Relaxed structures: Mg7CuO8

One point defect at a time was put into Mg7CuO8: O vacancy (site 1 of 4); Mg vacancy (site 2 of 4); Mg-on-Cu antisite. The perfect cell has 64 atoms. Its lattice was held, and the atoms relaxed.

A neutral O vacancy (site 1 of 4) in Mg7CuO8 (P4/mmm), 64-atom cell, relaxed in r2SCAN:
{"group": "Immm", "cell": {"a": 8.389, "b": 8.389, "c": 16.87}, "sites": [["Cu", "8m", 0.2486, 0.5, 0.2485], ["Mg", "4e", 0.2321, 0.5, 0.5], ["Mg", "4f", 0.2485, 0, 0.5], ["Mg", "4g", 0, 0.2688, 0], ["Mg", "4h", 0, 0.2477, 0.5], ["Mg", "4i", 0, 0, 0.1385], ["Mg", "4i", 0, 0, 0.3751], ["Mg", "4j", 0, 0.5, 0.1276], ["Mg", "4j", 0, 0.5, 0.3731], ["Mg", "8l", 0, 0.251, 0.252], ["Mg", "16o", 0.2485, 0.25, 0.1258], ["O", "2b", 0, 0.5, 0.5], ["O", "2c", 0, 0, 0.5], ["O", "2d", 0, 0.5, 0], ["O", "4i", 0, 0, 0.2544], ["O", "4j", 0, 0.5, 0.2508], ["O", "8k", 0.25, 0.25, 0.25], ["O", "8l", 0, 0.2465, 0.1241], ["O", "8l", 0, 0.2531, 0.3759], ["O", "8m", 0.2389, 0, 0.1157], ["O", "8m", 0.2488, 0.5, 0.1179], ["O", "8n", 0.2448, 0.246, 0]]}

A neutral O vacancy (site 1 of 4) in Mg7CuO8 (P4/mmm), 64-atom cell, relaxed in PBEsol:
{"group": "Immm", "cell": {"a": 8.406, "b": 8.406, "c": 16.881}, "sites": [["Cu", "8m", 0.2485, 0.5, 0.2488], ["Mg", "4e", 0.234, 0.5, 0.5], ["Mg", "4f", 0.2487, 0, 0.5], ["Mg", "4g", 0, 0.2666, 0], ["Mg", "4h", 0, 0.248, 0.5], ["Mg", "4i", 0, 0, 0.1373], ["Mg", "4i", 0, 0, 0.3749], ["Mg", "4j", 0, 0.5, 0.1275], ["Mg", "4j", 0, 0.5, 0.373], ["Mg", "8l", 0, 0.2507, 0.2518], ["Mg", "16o", 0.2487, 0.2502, 0.126], ["O", "2b", 0, 0.5, 0.5], ["O", "2c", 0, 0, 0.5], ["O", "2d", 0, 0.5, 0], ["O", "4i", 0, 0, 0.254], ["O", "4j", 0, 0.5, 0.2507], ["O", "8k", 0.25, 0.25, 0.25], ["O", "8l", 0, 0.2468, 0.1243], ["O", "8l", 0, 0.2527, 0.3758], ["O", "8m", 0.2401, 0, 0.117], ["O", "8m", 0.2489, 0.5, 0.1188], ["O", "8n", 0.2456, 0.2464, 0]]}

A neutral Mg vacancy (site 2 of 4) in Mg7CuO8 (P4/mmm), 64-atom cell, relaxed in r2SCAN:
{"group": "I4/mmm", "cell": {"a": 8.389, "c": 16.87}, "sites": [["Cu", "8h", 0.2447, 0.2447, 0], ["Mg", "2b", 0, 0, 0.5], ["Mg", "4c", 0, 0.5, 0], ["Mg", "4d", 0, 0.5, 0.25], ["Mg", "4e", 0, 0, 0.252], ["Mg", "8f", 0.25, 0.25, 0.25], ["Mg", "16n", 0, 0.2416, 0.1212], ["Mg", "16n", 0, 0.2526, 0.3762], ["O", "4e", 0, 0, 0.1339], ["O", "4e", 0, 0, 0.3765], ["O", "8g", 0, 0.5, 0.125], ["O", "8i", 0, 0.261, 0], ["O", "8j", 0, 0.2497, 0.5], ["O", "16m", 0.2495, 0.2495, 0.1213], ["O", "16n", 0, 0.251, 0.2517]]}

A neutral Mg vacancy (site 2 of 4) in Mg7CuO8 (P4/mmm), 64-atom cell, relaxed in PBEsol:
{"group": "I4/mmm", "cell": {"a": 8.406, "c": 16.881}, "sites": [["Cu", "8h", 0.2448, 0.2448, 0.5], ["Mg", "2a", 0, 0, 0], ["Mg", "4c", 0, 0.5, 0], ["Mg", "4d", 0, 0.5, 0.25], ["Mg", "4e", 0, 0, 0.248], ["Mg", "8f", 0.25, 0.25, 0.25], ["Mg", "16n", 0, 0.2416, 0.3791], ["Mg", "16n", 0, 0.2526, 0.1235], ["O", "4e", 0, 0, 0.1236], ["O", "4e", 0, 0, 0.3661], ["O", "8g", 0, 0.5, 0.1251], ["O", "8i", 0, 0.2496, 0], ["O", "8j", 0, 0.261, 0.5], ["O", "16m", 0.2495, 0.2495, 0.3792], ["O", "16n", 0, 0.251, 0.2483]]}

A neutral Mg-on-Cu antisite in Mg7CuO8 (P4/mmm), 64-atom cell, relaxed in r2SCAN:
{"group": "I4/mmm", "cell": {"a": 8.389, "c": 16.87}, "sites": [["Cu", "2b", 0, 0, 0.5], ["Cu", "4c", 0, 0.5, 0], ["Mg", "2a", 0, 0, 0], ["Mg", "4d", 0, 0.5, 0.25], ["Mg", "4e", 0, 0, 0.249], ["Mg", "8f", 0.25, 0.25, 0.25], ["Mg", "8h", 0.2492, 0.2492, 0], ["Mg", "16n", 0, 0.2509, 0.1247], ["Mg", "16n", 0, 0.2513, 0.3753], ["O", "4e", 0, 0, 0.125], ["O", "4e", 0, 0, 0.3774], ["O", "8g", 0, 0.5, 0.1288], ["O", "8i", 0, 0.2463, 0], ["O", "8j", 0, 0.2556, 0.5], ["O", "16m", 0.2496, 0.2496, 0.3755], ["O", "16n", 0, 0.2486, 0.2503]]}

A neutral Mg-on-Cu antisite in Mg7CuO8 (P4/mmm), 64-atom cell, relaxed in PBEsol:
{"group": "I4/mmm", "cell": {"a": 8.406, "c": 16.881}, "sites": [["Cu", "2b", 0, 0, 0.5], ["Cu", "4c", 0, 0.5, 0], ["Mg", "2a", 0, 0, 0], ["Mg", "4d", 0, 0.5, 0.25], ["Mg", "4e", 0, 0, 0.2489], ["Mg", "8f", 0.25, 0.25, 0.25], ["Mg", "8h", 0.25, 0.25, 0], ["Mg", "16n", 0, 0.2503, 0.3755], ["Mg", "16n", 0, 0.251, 0.1244], ["O", "4e", 0, 0, 0.1248], ["O", "4e", 0, 0, 0.3752], ["O", "8g", 0, 0.5, 0.1273], ["O", "8i", 0, 0.2471, 0], ["O", "8j", 0, 0.2509, 0.5], ["O", "16m", 0.2496, 0.2496, 0.3755], ["O", "16n", 0, 0.2495, 0.25]]}
